Relaxed surfaces of NY4RhZrRu (I4mm)

Miller indices refer to the conventional cell with roughly a = 3.4 Å, c = 28.1 Å. A slab's termination, or an adsorbate's site, needn't be the most stable one. Unless it was free, the lattice is the bulk crystal's, which may come from another functional.

A (001) slab (2 N, 2 Rh, 2 Ru, 8 Y and 2 Zr atoms, net moment 0.2 μB), relaxed in r2SCAN with the first 9 atoms held:
16
Lattice="3.4528 0 0 0 3.4528 0 0 0 40.4547" pbc="T T F"
Y 0 0 13.211
Rh 1.726 1.726 14.97
Y 0 0 16.492
N 0 0 18.981
Y 1.726 1.726 18.977
Y 0 0 21.473
Ru 1.726 1.726 23.213
Zr 0 0 24.65
Y 1.726 1.726 27.034
Y 1.726 1.726 7.642
Ru 0 0 9.313
Zr 1.726 1.726 10.801
Rh 0 0 28.784
Y 1.726 1.726 30.363
N 1.726 1.726 32.717
Y 0 0 33.003

A (001) slab (2 N, 2 Rh, 2 Ru, 8 Y and 2 Zr atoms, net moment 0.6 μB), relaxed in r2SCAN with the first 10 atoms held:
16
Lattice="3.4528 0 0 0 3.4528 0 0 0 40.4614" pbc="T T F"
Ru 1.726 1.726 11.885
Zr 0 0 13.323
Y 1.726 1.726 15.707
Rh 0 0 17.466
Y 1.726 1.726 18.988
Y 0 0 21.473
N 1.726 1.726 21.477
Y 1.726 1.726 23.969
Ru 0 0 25.709
Zr 1.726 1.726 27.146
Y 1.726 1.726 7.497
N 0 0 7.776
Y 0 0 10.134
Y 0 0 29.579
Rh 1.726 1.726 31.388
Y 0 0 32.901
